Relaxed structures: Cd3F2Br4

In Cd3F2Br4, a fraction x of the Cd atoms was replaced by Zn. Every composition used one cell of 9 atoms with 3 of these sites, and the atoms and the lattice relaxed.

Cd3F2Br4 (I4/mmm), relaxed in PBEsol (VASP):
{"group": "I4/mmm", "cell": {"a": 7.926, "c": 8.523}, "sites": [["Br", "8h", 0.2364, 0.2364, 0.5], ["Cd", "2b", 0, 0, 0.5], ["Cd", "4c", 0, 0.5, 0], ["F", "4d", 0, 0.5, 0.25]]}

Cd3F2Br4 (I4/mmm), relaxed in LDA (CP2K):
{"group": "I4/mmm", "cell": {"a": 7.872, "c": 8.406}, "sites": [["Br", "8h", 0.2377, 0.2377, 0.5], ["Cd", "2b", 0, 0, 0.5], ["Cd", "4c", 0, 0.5, 0], ["F", "4d", 0, 0.5, 0.25]]}

ZnCd2F2Br4 (I4/mmm), relaxed in LDA (CP2K):
{"group": "I4/mmm", "cell": {"a": 7.816, "c": 8.417}, "sites": [["Br", "8h", 0.2231, 0.2231, 0.5], ["Cd", "4c", 0, 0.5, 0], ["F", "4d", 0, 0.5, 0.25], ["Zn", "2b", 0, 0, 0.5]]}

Zn2CdF2Br4 (I4/mmm), unstable to distortion according to a learned potential, relaxed in LDA (CP2K):
{"group": "I4/mmm", "cell": {"a": 7.454, "c": 7.593}, "sites": [["Br", "8h", 0.2499, 0.2499, 0.5], ["Cd", "2b", 0, 0, 0.5], ["F", "4d", 0, 0.5, 0.25], ["Zn", "4c", 0, 0.5, 0]]}

Zn3F2Br4 (I4/mmm), unstable to distortion according to a learned potential, relaxed in LDA (CP2K):
{"group": "I4/mmm", "cell": {"a": 7.376, "c": 7.615}, "sites": [["Br", "8h", 0.2354, 0.2354, 0.5], ["F", "4d", 0, 0.5, 0.25], ["Zn", "2b", 0, 0, 0.5], ["Zn", "4c", 0, 0.5, 0]]}
